Relaxed structures from a DFT study of a neutral P atom on As's site in clean GaAs(001)-β2(2×4)

They can include metastable forms and reference structures, such as a clean host or a free molecule. Learned potentials proposed many of the starting structures, and made any amorphous part.

A slab (As87Ga76H24P), relaxed in r2SCAN+rVV10 with the first 56 atoms held:
188
Lattice="15.9741 0 0 0 15.9741 0 0 0 27.5" pbc="T T F"
H 0.833 0 6
H 3.16 0 6
H 7.154 0 6
H 8.82 0 6
H 11.147 0 6
H 15.141 0 6
H 3.16 3.994 6
H 4.827 3.994 6
H 7.154 3.994 6
H 11.147 3.994 6
H 12.814 3.994 6
H 15.141 3.994 6
H 0.833 7.987 6
H 3.16 7.987 6
H 7.154 7.987 6
H 8.82 7.987 6
H 11.147 7.987 6
H 15.141 7.987 6
H 3.16 11.981 6
H 4.827 11.981 6
H 7.154 11.981 6
H 11.147 11.981 6
H 12.814 11.981 6
H 15.141 11.981 6
As 1.997 0 6.994
As 5.99 0 6.994
As 9.984 0 6.994
As 13.977 0 6.994
As 1.997 3.994 6.994
As 5.99 3.994 6.994
As 9.984 3.994 6.994
As 13.977 3.994 6.994
As 1.997 7.987 6.994
As 5.99 7.987 6.994
As 9.984 7.987 6.994
As 13.977 7.987 6.994
As 1.997 11.981 6.994
As 5.99 11.981 6.994
As 9.984 11.981 6.994
As 13.977 11.981 6.994
Ga 1.997 1.997 8.406
Ga 5.99 1.997 8.406
Ga 9.984 1.997 8.406
Ga 13.977 1.997 8.406
Ga 1.997 5.99 8.406
Ga 5.99 5.99 8.406
Ga 9.984 5.99 8.406
Ga 13.977 5.99 8.406
Ga 1.997 9.984 8.406
Ga 5.99 9.984 8.406
Ga 9.984 9.984 8.406
Ga 13.977 9.984 8.406
Ga 1.997 13.977 8.406
Ga 5.99 13.977 8.406
Ga 9.984 13.977 8.406
Ga 13.977 13.977 8.406
As 0.02 2.02 9.823
As 4.007 1.956 9.829
As 8.013 2.024 9.829
As 12.001 1.952 9.822
As 0.02 5.965 9.812
As 4.015 6.033 9.809
As 8.004 5.96 9.808
As 12 6.037 9.811
As 4.008 9.944 9.829
As 12.002 9.94 9.822
As 0.019 10.007 9.823
As 8.013 10.011 9.829
As 8.004 13.946 9.808
As 0.02 13.952 9.813
As 4.015 14.02 9.809
As 12 14.023 9.811
Ga 0.1 3.998 11.24
Ga 4.035 4.008 11.184
Ga 12.039 4.001 11.172
Ga 0.047 7.979 11.225
Ga 8.049 7.972 11.214
Ga 0.102 11.986 11.241
Ga 4.038 11.996 11.186
Ga 12.041 11.988 11.173
Ga 0.047 15.967 11.226
Ga 8.048 15.957 11.214
Ga 8.102 4.007 11.251
Ga 4.092 7.973 11.281
Ga 12.092 7.982 11.286
Ga 8.102 11.993 11.252
Ga 4.09 15.961 11.282
Ga 12.092 15.968 11.286
As 2.074 4.026 12.643
As 6.052 3.993 12.585
As 10.095 4.025 12.64
As 14.04 4.012 12.587
As 2.076 12.014 12.645
As 6.054 11.979 12.588
As 10.096 12.012 12.64
As 14.043 11.999 12.588
As 10.05 15.938 12.65
As 2.058 7.956 12.655
As 6.086 7.983 12.681
As 10.051 7.955 12.651
As 14.07 7.965 12.707
As 2.057 15.941 12.657
As 6.085 15.97 12.68
As 14.069 15.959 12.707
Ga 2.091 2.013 13.996
Ga 6.063 2.032 14.039
Ga 10.036 2.008 13.986
Ga 14.047 2.051 14.03
Ga 6.065 5.949 14.039
Ga 2.1 10.001 13.996
Ga 6.067 10.017 14.042
Ga 10.038 9.999 13.991
Ga 14.055 10.032 14.024
Ga 6.067 13.938 14.042
Ga 14.049 5.932 14.102
Ga 2.002 5.973 14.131
Ga 10.131 5.973 14.126
Ga 14.055 13.925 14.097
Ga 2.005 13.959 14.136
Ga 10.13 13.957 14.129
As 4.065 2.043 15.436
As 12.004 2.04 15.376
As 0.115 2.05 15.379
As 8.066 2.055 15.43
As 8.071 5.924 15.446
As 0.122 10.034 15.375
As 4.071 10.034 15.442
As 8.068 10.044 15.437
As 12.014 10.021 15.372
As 4.063 5.937 15.451
As 4.068 13.92 15.458
As 8.07 13.909 15.452
As 0.004 5.955 15.61
As 12.12 5.95 15.612
As 0.007 13.943 15.612
As 12.128 13.943 15.606
Ga 4.054 0 16.747
Ga 8.081 0.001 16.726
Ga 4.056 7.987 16.747
Ga 8.084 7.985 16.727
Ga 12.302 0.117 16.823
Ga 15.807 0.125 16.831
Ga 12.304 8.102 16.824
Ga 15.812 8.109 16.827
Ga 12.145 3.866 17.007
Ga 15.869 3.876 16.992
Ga 4.115 3.986 16.951
Ga 8.041 3.985 16.96
Ga 12.219 11.854 16.98
Ga 15.894 11.859 16.989
Ga 4.128 11.974 16.968
Ga 8.023 11.973 16.971
As 1.967 0.013 18.101
As 6.074 0.003 18.069
As 10.168 0.031 18.077
As 1.97 8 18.1
As 6.076 7.985 18.069
As 10.172 7.978 18.079
P 10.017 3.976 18.347
As 14.047 0.709 18.439
As 2.079 3.98 18.4
As 14.056 8.69 18.436
As 2.088 11.967 18.405
As 10.06 11.966 18.409
As 14.019 3.236 18.501
As 6.073 3.982 18.483
As 14.054 11.216 18.499
As 6.08 11.969 18.514
Ga 9.466 1.917 19.404
Ga 2.671 6.127 19.444
Ga 9.486 6.061 19.375
Ga 2.674 14.118 19.447
Ga 9.486 14.136 19.442
Ga 2.69 1.856 19.472
Ga 2.694 9.839 19.474
Ga 9.47 9.818 19.47
Ga 6.075 1.786 19.725
Ga 6.076 6.184 19.708
Ga 6.089 9.751 19.742
Ga 6.087 14.193 19.725
As 8.039 1.294 21.215
As 4.14 6.713 21.231
As 8.047 6.659 21.19
As 4.139 14.711 21.234
As 8.036 14.758 21.23
As 4.147 1.243 21.254
As 4.147 9.219 21.257
As 8.031 9.169 21.252

A slab (As87Ga76H24P), relaxed in r2SCAN+rVV10 with the first 56 atoms held:
188
Lattice="15.9741 0 0 0 15.9741 0 0 0 27.5" pbc="T T F"
H 0.833 0 6
H 3.16 0 6
H 7.154 0 6
H 8.82 0 6
H 11.147 0 6
H 15.141 0 6
H 3.16 3.994 6
H 4.827 3.994 6
H 7.154 3.994 6
H 11.147 3.994 6
H 12.814 3.994 6
H 15.141 3.994 6
H 0.833 7.987 6
H 3.16 7.987 6
H 7.154 7.987 6
H 8.82 7.987 6
H 11.147 7.987 6
H 15.141 7.987 6
H 3.16 11.981 6
H 4.827 11.981 6
H 7.154 11.981 6
H 11.147 11.981 6
H 12.814 11.981 6
H 15.141 11.981 6
As 1.997 0 6.994
As 5.99 0 6.994
As 9.984 0 6.994
As 13.977 0 6.994
As 1.997 3.994 6.994
As 5.99 3.994 6.994
As 9.984 3.994 6.994
As 13.977 3.994 6.994
As 1.997 7.987 6.994
As 5.99 7.987 6.994
As 9.984 7.987 6.994
As 13.977 7.987 6.994
As 1.997 11.981 6.994
As 5.99 11.981 6.994
As 9.984 11.981 6.994
As 13.977 11.981 6.994
Ga 1.997 1.997 8.406
Ga 5.99 1.997 8.406
Ga 9.984 1.997 8.406
Ga 13.977 1.997 8.406
Ga 1.997 5.99 8.406
Ga 5.99 5.99 8.406
Ga 9.984 5.99 8.406
Ga 13.977 5.99 8.406
Ga 1.997 9.984 8.406
Ga 5.99 9.984 8.406
Ga 9.984 9.984 8.406
Ga 13.977 9.984 8.406
Ga 1.997 13.977 8.406
Ga 5.99 13.977 8.406
Ga 9.984 13.977 8.406
Ga 13.977 13.977 8.406
As 0.02 2.02 9.823
As 4.007 1.957 9.83
As 8.014 2.025 9.831
As 12.001 1.952 9.823
As 0.02 5.963 9.811
As 4.016 6.032 9.808
As 8.004 5.959 9.808
As 11.999 6.036 9.811
As 4.008 9.944 9.829
As 12.001 9.94 9.822
As 0.02 10.007 9.822
As 8.013 10.011 9.83
As 8.004 13.947 9.808
As 0.02 13.952 9.811
As 4.016 14.02 9.808
As 11.999 14.024 9.811
Ga 0.101 3.998 11.242
Ga 4.037 4.009 11.188
Ga 12.038 4 11.174
Ga 0.049 7.978 11.221
Ga 8.048 7.97 11.214
Ga 0.101 11.986 11.24
Ga 4.039 11.996 11.184
Ga 12.038 11.988 11.172
Ga 0.049 15.966 11.223
Ga 8.05 15.958 11.216
Ga 8.103 4.008 11.255
Ga 4.093 7.972 11.279
Ga 12.09 7.98 11.285
Ga 8.101 11.995 11.252
Ga 4.091 15.96 11.281
Ga 12.09 15.968 11.288
As 2.074 4.028 12.646
As 6.054 3.995 12.591
As 10.096 4.027 12.646
As 14.04 4.01 12.588
As 2.077 12.015 12.641
As 6.053 11.979 12.589
As 10.093 12.015 12.641
As 14.04 12.001 12.585
As 2.06 7.952 12.652
As 6.085 7.984 12.68
As 10.049 7.952 12.652
As 14.071 7.966 12.7
As 2.058 15.94 12.656
As 10.051 15.94 12.656
As 6.085 15.971 12.68
As 14.071 15.954 12.703
Ga 2.096 2.012 13.995
Ga 6.065 2.031 14.041
Ga 10.035 2.011 13.995
Ga 14.051 2.043 14.025
Ga 6.066 5.955 14.044
Ga 2.104 9.999 13.987
Ga 6.065 10.016 14.043
Ga 10.027 9.998 13.986
Ga 14.051 10.032 14.015
Ga 6.066 13.939 14.041
Ga 14.053 5.936 14.095
Ga 2.002 5.975 14.136
Ga 10.13 5.974 14.136
Ga 14.053 13.924 14.098
Ga 2.003 13.957 14.136
Ga 10.13 13.957 14.135
As 0.118 2.045 15.374
As 4.068 2.047 15.439
As 12.012 2.03 15.375
As 8.064 2.057 15.438
As 0.123 10.032 15.356
As 4.067 10.033 15.44
As 8.064 10.043 15.439
As 12.007 10.016 15.357
As 4.064 5.938 15.457
As 8.069 5.928 15.456
As 4.065 13.923 15.455
As 8.067 13.913 15.454
As 0.001 5.957 15.612
As 12.131 5.962 15.613
As 0.003 13.934 15.613
As 12.129 13.939 15.614
Ga 4.054 0.002 16.748
Ga 8.079 0.002 16.736
Ga 8.089 7.99 16.74
Ga 12.3 0.115 16.837
Ga 15.808 0.119 16.826
Ga 4.045 7.99 16.752
Ga 12.323 8.115 16.827
Ga 15.786 8.119 16.817
Ga 12.22 3.867 16.979
Ga 15.889 3.871 16.987
Ga 4.118 3.988 16.961
Ga 8.018 3.988 16.969
Ga 12.22 11.837 16.973
Ga 15.887 11.84 16.982
Ga 4.117 11.976 16.961
Ga 8.018 11.976 16.969
As 1.966 0.015 18.096
As 6.07 0.002 18.077
As 10.162 0.015 18.094
As 1.947 8.006 18.098
As 6.07 7.99 18.074
As 10.182 8.005 18.096
P 14.057 8.697 18.307
As 14.058 0.703 18.44
As 2.081 3.981 18.4
As 10.058 3.981 18.402
As 2.079 11.968 18.4
As 10.059 11.968 18.402
As 14.052 3.229 18.502
As 6.066 3.983 18.505
As 14.052 11.099 18.476
As 6.066 11.97 18.505
Ga 2.655 6.134 19.442
Ga 9.479 6.134 19.442
Ga 2.663 14.118 19.444
Ga 9.472 14.117 19.444
Ga 2.681 1.855 19.473
Ga 9.454 1.855 19.474
Ga 2.678 9.841 19.473
Ga 9.457 9.842 19.474
Ga 6.069 1.777 19.741
Ga 6.069 6.198 19.722
Ga 6.069 9.763 19.74
Ga 6.069 14.183 19.724
As 4.121 6.719 21.231
As 8.016 6.719 21.233
As 4.123 14.706 21.235
As 8.014 14.705 21.238
As 4.13 1.238 21.259
As 8.006 1.238 21.261
As 4.129 9.225 21.257
As 8.007 9.225 21.259

A slab (As87Ga76H24P), relaxed in r2SCAN+rVV10 with the first 56 atoms held:
188
Lattice="15.9741 0 0 0 15.9741 0 0 0 27.5" pbc="T T F"
H 0.833 0 6
H 3.16 0 6
H 7.154 0 6
H 8.82 0 6
H 11.147 0 6
H 15.141 0 6
H 3.16 3.994 6
H 4.827 3.994 6
H 7.154 3.994 6
H 11.147 3.994 6
H 12.814 3.994 6
H 15.141 3.994 6
H 0.833 7.987 6
H 3.16 7.987 6
H 7.154 7.987 6
H 8.82 7.987 6
H 11.147 7.987 6
H 15.141 7.987 6
H 3.16 11.981 6
H 4.827 11.981 6
H 7.154 11.981 6
H 11.147 11.981 6
H 12.814 11.981 6
H 15.141 11.981 6
As 1.997 0 6.994
As 5.99 0 6.994
As 9.984 0 6.994
As 13.977 0 6.994
As 1.997 3.994 6.994
As 5.99 3.994 6.994
As 9.984 3.994 6.994
As 13.977 3.994 6.994
As 1.997 7.987 6.994
As 5.99 7.987 6.994
As 9.984 7.987 6.994
As 13.977 7.987 6.994
As 1.997 11.981 6.994
As 5.99 11.981 6.994
As 9.984 11.981 6.994
As 13.977 11.981 6.994
Ga 1.997 1.997 8.406
Ga 5.99 1.997 8.406
Ga 9.984 1.997 8.406
Ga 13.977 1.997 8.406
Ga 1.997 5.99 8.406
Ga 5.99 5.99 8.406
Ga 9.984 5.99 8.406
Ga 13.977 5.99 8.406
Ga 1.997 9.984 8.406
Ga 5.99 9.984 8.406
Ga 9.984 9.984 8.406
Ga 13.977 9.984 8.406
Ga 1.997 13.977 8.406
Ga 5.99 13.977 8.406
Ga 9.984 13.977 8.406
Ga 13.977 13.977 8.406
As 0.02 2.02 9.822
As 4.008 1.957 9.829
As 8.013 2.024 9.83
As 12.001 1.953 9.822
As 0.02 5.965 9.811
As 4.016 6.033 9.808
As 8.004 5.96 9.808
As 11.999 6.037 9.811
As 4.007 9.943 9.83
As 12.001 9.94 9.823
As 0.02 10.008 9.823
As 8.014 10.011 9.831
As 8.004 13.946 9.808
As 0.02 13.95 9.811
As 4.016 14.019 9.808
As 11.999 14.023 9.811
Ga 0.101 3.999 11.24
Ga 4.038 4.009 11.184
Ga 12.038 4.001 11.172
Ga 0.049 7.98 11.222
Ga 8.05 7.97 11.217
Ga 0.1 11.986 11.243
Ga 4.037 11.996 11.187
Ga 12.039 11.988 11.175
Ga 0.05 15.966 11.221
Ga 8.048 15.957 11.214
Ga 8.101 4.008 11.252
Ga 4.091 7.973 11.282
Ga 12.09 7.982 11.287
Ga 8.103 11.994 11.254
Ga 4.093 15.959 11.279
Ga 12.089 15.968 11.285
As 2.077 4.028 12.641
As 6.054 3.992 12.589
As 10.094 4.028 12.641
As 14.04 4.014 12.586
As 2.075 12.015 12.646
As 6.054 11.979 12.589
As 10.096 12.014 12.646
As 14.04 12 12.59
As 2.057 7.953 12.657
As 6.085 7.981 12.681
As 10.052 7.952 12.657
As 14.071 7.97 12.701
As 2.06 15.94 12.652
As 10.049 15.939 12.652
As 6.085 15.97 12.68
As 14.071 15.953 12.698
Ga 2.104 2.012 13.987
Ga 6.065 2.029 14.042
Ga 10.028 2.011 13.987
Ga 14.051 2.043 14.015
Ga 6.066 5.95 14.043
Ga 2.096 9.999 13.995
Ga 6.065 10.016 14.042
Ga 10.035 9.998 13.995
Ga 14.052 10.033 14.025
Ga 6.066 13.939 14.041
Ga 14.053 5.941 14.094
Ga 2.003 5.97 14.136
Ga 10.13 5.969 14.135
Ga 14.053 13.927 14.098
Ga 2.003 13.962 14.136
Ga 10.13 13.961 14.136
As 0.123 2.047 15.357
As 4.067 2.044 15.44
As 12.008 2.032 15.358
As 8.064 2.054 15.439
As 0.118 10.034 15.374
As 4.068 10.031 15.44
As 8.064 10.041 15.438
As 12.012 10.019 15.375
As 4.064 5.933 15.456
As 8.069 5.923 15.455
As 4.065 13.921 15.456
As 8.067 13.912 15.454
As 0.001 5.953 15.611
As 12.132 5.958 15.612
As 0.002 13.948 15.614
As 12.13 13.953 15.615
Ga 4.052 -0.001 16.749
Ga 8.081 -0.001 16.737
Ga 4.054 7.986 16.748
Ga 8.08 7.986 16.736
Ga 12.304 0.134 16.834
Ga 15.805 0.138 16.823
Ga 12.301 8.105 16.838
Ga 15.807 8.11 16.827
Ga 12.248 3.857 16.965
Ga 15.86 3.861 16.974
Ga 4.109 3.985 16.962
Ga 8.026 3.985 16.97
Ga 12.218 11.856 16.979
Ga 15.89 11.86 16.987
Ga 4.119 11.973 16.961
Ga 8.016 11.973 16.969
As 1.962 0.013 18.097
As 6.07 0.001 18.076
As 10.166 0.013 18.094
As 1.965 7.999 18.097
As 6.07 7.986 18.076
As 10.164 7.999 18.094
As 14.058 0.823 18.424
P 14.052 3.228 18.364
As 2.062 3.975 18.397
As 10.076 3.975 18.399
As 14.058 8.695 18.443
As 2.082 11.966 18.401
As 10.056 11.966 18.403
As 6.066 3.98 18.502
As 14.052 11.221 18.5
As 6.066 11.968 18.507
Ga 2.656 6.123 19.442
Ga 9.478 6.123 19.443
Ga 2.663 14.116 19.444
Ga 9.472 14.116 19.444
Ga 2.677 1.854 19.472
Ga 9.458 1.855 19.473
Ga 2.682 9.838 19.473
Ga 9.453 9.839 19.474
Ga 6.068 1.776 19.741
Ga 6.069 6.192 19.723
Ga 6.069 9.759 19.742
Ga 6.069 14.183 19.724
As 4.121 6.712 21.232
As 8.016 6.711 21.234
As 4.122 14.707 21.235
As 8.014 14.706 21.237
As 4.129 1.239 21.257
As 8.007 1.239 21.259
As 4.13 9.218 21.259
As 8.007 9.218 21.26

A slab (As87Ga76H24P), relaxed in r2SCAN+rVV10 with the first 56 atoms held:
188
Lattice="15.9741 0 0 0 15.9741 0 0 0 27.5" pbc="T T F"
H 0.833 0 6
H 3.16 0 6
H 7.154 0 6
H 8.82 0 6
H 11.147 0 6
H 15.141 0 6
H 3.16 3.994 6
H 4.827 3.994 6
H 7.154 3.994 6
H 11.147 3.994 6
H 12.814 3.994 6
H 15.141 3.994 6
H 0.833 7.987 6
H 3.16 7.987 6
H 7.154 7.987 6
H 8.82 7.987 6
H 11.147 7.987 6
H 15.141 7.987 6
H 3.16 11.981 6
H 4.827 11.981 6
H 7.154 11.981 6
H 11.147 11.981 6
H 12.814 11.981 6
H 15.141 11.981 6
As 1.997 0 6.994
As 5.99 0 6.994
As 9.984 0 6.994
As 13.977 0 6.994
As 1.997 3.994 6.994
As 5.99 3.994 6.994
As 9.984 3.994 6.994
As 13.977 3.994 6.994
As 1.997 7.987 6.994
As 5.99 7.987 6.994
As 9.984 7.987 6.994
As 13.977 7.987 6.994
As 1.997 11.981 6.994
As 5.99 11.981 6.994
As 9.984 11.981 6.994
As 13.977 11.981 6.994
Ga 1.997 1.997 8.406
Ga 5.99 1.997 8.406
Ga 9.984 1.997 8.406
Ga 13.977 1.997 8.406
Ga 1.997 5.99 8.406
Ga 5.99 5.99 8.406
Ga 9.984 5.99 8.406
Ga 13.977 5.99 8.406
Ga 1.997 9.984 8.406
Ga 5.99 9.984 8.406
Ga 9.984 9.984 8.406
Ga 13.977 9.984 8.406
Ga 1.997 13.977 8.406
Ga 5.99 13.977 8.406
Ga 9.984 13.977 8.406
Ga 13.977 13.977 8.406
As 0.02 2.02 9.822
As 4.01 1.961 9.832
As 8.013 2.024 9.828
As 12 1.957 9.825
As 0.02 5.964 9.811
As 4.016 6.033 9.808
As 8.004 5.96 9.808
As 11.999 6.037 9.811
As 4.009 9.94 9.831
As 11.999 9.936 9.825
As 0.02 10.007 9.822
As 8.013 10.011 9.828
As 8.004 13.946 9.807
As 0.02 13.951 9.811
As 4.015 14.019 9.807
As 12 14.023 9.81
Ga 0.1 3.999 11.24
Ga 4.042 4.015 11.192
Ga 12.034 4.007 11.18
Ga 0.049 7.979 11.221
Ga 8.049 7.972 11.214
Ga 0.1 11.985 11.24
Ga 4.037 11.994 11.183
Ga 12.039 11.986 11.171
Ga 0.049 15.966 11.221
Ga 8.049 15.958 11.212
Ga 8.102 4.005 11.251
Ga 4.096 7.968 11.286
Ga 12.085 7.976 11.292
Ga 8.102 11.994 11.25
Ga 4.091 15.961 11.277
Ga 12.091 15.969 11.284
As 2.076 4.026 12.642
As 6.062 4.003 12.597
As 14.04 4.012 12.587
As 2.076 12.013 12.641
As 6.053 11.98 12.584
As 10.095 12.012 12.64
As 14.041 11.999 12.586
As 10.051 15.94 12.649
As 10.086 4.034 12.65
As 10.042 7.946 12.661
As 2.059 7.955 12.653
As 6.092 7.975 12.687
As 14.071 7.969 12.701
As 2.059 15.941 12.651
As 6.084 15.969 12.674
As 14.072 15.955 12.7
Ga 2.097 2.011 13.991
Ga 6.065 2.029 14.032
Ga 10.034 2.011 13.985
Ga 14.051 2.044 14.021
Ga 2.097 9.999 13.993
Ga 6.066 10.017 14.034
Ga 10.032 9.997 13.988
Ga 14.051 10.032 14.022
Ga 6.066 13.939 14.036
Ga 14.044 5.939 14.093
Ga 2.011 5.973 14.128
Ga 6.119 5.953 14.07
Ga 14.054 13.925 14.094
Ga 2.004 13.959 14.129
Ga 10.13 13.958 14.127
Ga 10.073 5.971 14.159
As 0.119 2.047 15.37
As 4.069 2.047 15.433
As 12.011 2.032 15.367
As 8.063 2.067 15.425
As 4.082 5.937 15.445
P 8.067 5.931 15.442
As 0.119 10.033 15.371
As 4.069 10.033 15.435
As 8.062 10.025 15.431
As 12.01 10.017 15.369
As 4.066 13.923 15.449
As 8.069 13.912 15.446
As 0.005 5.954 15.602
As 12.109 5.959 15.6
As 0.007 13.941 15.606
As 12.128 13.946 15.604
Ga 4.054 0.002 16.74
Ga 8.081 0.008 16.725
Ga 8.072 7.935 16.687
Ga 4.053 7.986 16.742
Ga 12.302 0.118 16.828
Ga 15.809 0.122 16.822
Ga 12.296 8.101 16.829
Ga 15.806 8.107 16.822
Ga 8.017 4.04 16.907
Ga 12.216 3.871 16.969
Ga 15.889 3.873 16.981
Ga 4.118 3.991 16.95
Ga 12.219 11.854 16.971
Ga 15.891 11.859 16.984
Ga 4.12 11.975 16.955
Ga 8.019 11.966 16.958
As 1.967 0.015 18.092
As 6.073 0.001 18.064
As 10.164 0.014 18.082
As 1.965 8.001 18.092
As 6.079 7.978 18.055
As 10.146 7.992 18.061
As 14.056 0.707 18.434
As 2.083 3.983 18.392
As 10.042 3.991 18.366
As 14.053 8.691 18.434
As 2.085 11.97 18.398
As 10.057 11.967 18.394
As 14.048 3.233 18.493
As 6.079 3.994 18.473
As 14.051 11.217 18.494
As 6.071 11.971 18.496
Ga 9.446 1.863 19.444
Ga 2.667 6.13 19.437
Ga 9.472 6.129 19.429
Ga 9.448 9.834 19.448
Ga 2.67 14.121 19.441
Ga 9.474 14.119 19.436
Ga 2.687 1.859 19.462
Ga 2.691 9.842 19.463
Ga 6.082 1.786 19.715
Ga 6.074 6.193 19.71
Ga 6.087 9.758 19.719
Ga 6.078 14.187 19.716
As 8.013 1.249 21.243
As 4.146 1.251 21.242
As 4.132 6.716 21.224
As 8.019 6.714 21.226
As 4.15 9.221 21.239
As 8.017 9.22 21.249
As 4.134 14.718 21.227
As 8.021 14.716 21.23

A slab (As87Ga76H24P), relaxed in r2SCAN+rVV10 with the first 56 atoms held:
188
Lattice="15.9741 0 0 0 15.9741 0 0 0 27.5" pbc="T T F"
H 0.833 0 6
H 3.16 0 6
H 7.154 0 6
H 8.82 0 6
H 11.147 0 6
H 15.141 0 6
H 3.16 3.994 6
H 4.827 3.994 6
H 7.154 3.994 6
H 11.147 3.994 6
H 12.814 3.994 6
H 15.141 3.994 6
H 0.833 7.987 6
H 3.16 7.987 6
H 7.154 7.987 6
H 8.82 7.987 6
H 11.147 7.987 6
H 15.141 7.987 6
H 3.16 11.981 6
H 4.827 11.981 6
H 7.154 11.981 6
H 11.147 11.981 6
H 12.814 11.981 6
H 15.141 11.981 6
As 1.997 0 6.994
As 5.99 0 6.994
As 9.984 0 6.994
As 13.977 0 6.994
As 1.997 3.994 6.994
As 5.99 3.994 6.994
As 9.984 3.994 6.994
As 13.977 3.994 6.994
As 1.997 7.987 6.994
As 5.99 7.987 6.994
As 9.984 7.987 6.994
As 13.977 7.987 6.994
As 1.997 11.981 6.994
As 5.99 11.981 6.994
As 9.984 11.981 6.994
As 13.977 11.981 6.994
Ga 1.997 1.997 8.406
Ga 5.99 1.997 8.406
Ga 9.984 1.997 8.406
Ga 13.977 1.997 8.406
Ga 1.997 5.99 8.406
Ga 5.99 5.99 8.406
Ga 9.984 5.99 8.406
Ga 13.977 5.99 8.406
Ga 1.997 9.984 8.406
Ga 5.99 9.984 8.406
Ga 9.984 9.984 8.406
Ga 13.977 9.984 8.406
Ga 1.997 13.977 8.406
Ga 5.99 13.977 8.406
Ga 9.984 13.977 8.406
Ga 13.977 13.977 8.406
As 0.02 2.02 9.821
As 4.007 1.957 9.827
As 8.013 2.024 9.828
As 12.001 1.953 9.822
As 0.02 5.964 9.811
As 4.017 6.036 9.811
As 8.004 5.96 9.808
As 11.998 6.04 9.814
As 4.008 9.943 9.828
As 12.001 9.939 9.822
As 0.02 10.007 9.822
As 8.013 10.011 9.829
As 8.004 13.947 9.807
As 0.02 13.951 9.811
As 4.017 14.015 9.811
As 11.998 14.018 9.814
Ga 0.1 3.999 11.24
Ga 4.037 4.009 11.183
Ga 12.039 4.002 11.171
Ga 0.049 7.98 11.222
Ga 8.049 7.97 11.214
Ga 0.1 11.985 11.24
Ga 4.042 11.989 11.191
Ga 12.033 11.981 11.18
Ga 0.049 15.966 11.221
Ga 8.049 15.959 11.212
Ga 8.103 4.007 11.25
Ga 4.096 7.978 11.285
Ga 12.085 7.987 11.293
Ga 8.102 11.995 11.251
Ga 4.091 15.96 11.277
Ga 12.091 15.967 11.284
As 2.076 4.026 12.641
As 6.053 3.993 12.584
As 10.095 4.027 12.64
As 14.041 4.012 12.586
As 2.076 12.013 12.642
As 6.062 11.971 12.596
As 14.04 11.999 12.587
As 10.051 15.942 12.649
As 2.059 7.954 12.653
As 6.092 7.991 12.686
As 10.042 7.964 12.663
As 14.07 7.967 12.701
As 10.086 12.002 12.652
As 2.059 15.941 12.651
As 6.084 15.971 12.674
As 14.072 15.955 12.7
Ga 2.097 2.012 13.991
Ga 6.066 2.03 14.036
Ga 10.036 2.012 13.988
Ga 14.053 2.045 14.021
Ga 6.066 5.952 14.034
Ga 2.104 9.999 13.991
Ga 9.981 9.999 14.028
Ga 14.044 10.031 14.02
Ga 6.066 13.94 14.031
Ga 14.052 5.937 14.095
Ga 2.005 5.972 14.13
Ga 10.126 5.973 14.126
Ga 6.115 10.016 14.069
Ga 14.053 13.926 14.094
Ga 2.005 13.96 14.129
Ga 10.128 13.959 14.123
As 0.12 2.046 15.37
As 4.069 2.045 15.434
As 12.014 2.031 15.369
As 8.066 2.056 15.431
As 4.067 5.936 15.45
As 8.066 5.943 15.446
As 0.119 10.032 15.368
As 4.084 10.031 15.431
P 8.059 10.038 15.424
As 11.996 10.018 15.367
As 4.067 13.922 15.448
As 8.067 13.902 15.44
As 0.006 5.953 15.606
As 12.125 5.96 15.604
As 0.006 13.941 15.605
As 12.125 13.945 15.602
Ga 4.054 0 16.74
Ga 4.053 7.989 16.742
Ga 8.071 8.041 16.685
Ga 8.081 15.968 16.725
Ga 12.302 0.116 16.828
Ga 15.81 0.121 16.822
Ga 12.296 8.107 16.829
Ga 15.807 8.108 16.821
Ga 8.016 11.921 16.905
Ga 12.219 3.868 16.972
Ga 15.893 3.87 16.984
Ga 4.121 3.987 16.954
Ga 8.02 3.996 16.958
Ga 12.216 11.851 16.969
Ga 15.889 11.857 16.98
Ga 4.118 11.971 16.95
As 1.968 0.012 18.092
As 6.073 0.002 18.064
As 10.164 0.013 18.082
As 1.966 8 18.092
As 6.079 7.998 18.055
As 10.145 8.011 18.06
As 14.057 0.704 18.435
As 2.086 3.978 18.398
As 10.058 3.982 18.393
As 14.054 8.693 18.433
As 2.083 11.965 18.392
As 10.041 11.957 18.365
As 14.052 3.23 18.495
As 6.071 3.982 18.496
As 14.049 11.218 18.492
As 6.079 11.959 18.473
Ga 2.672 6.13 19.435
Ga 9.466 6.138 19.419
Ga 2.668 14.113 19.434
Ga 9.464 14.108 19.415
Ga 2.689 1.85 19.468
Ga 9.456 1.853 19.464
Ga 2.687 9.841 19.464
Ga 9.452 9.842 19.457
Ga 6.078 1.773 19.732
Ga 6.087 6.201 19.702
Ga 6.074 9.765 19.725
Ga 6.082 14.174 19.698
As 4.142 1.226 21.25
As 4.143 6.722 21.216
As 8.025 6.723 21.226
As 4.14 9.227 21.247
As 8.011 9.228 21.249
As 4.138 14.693 21.219
As 8.021 14.694 21.22
As 8.014 1.227 21.252
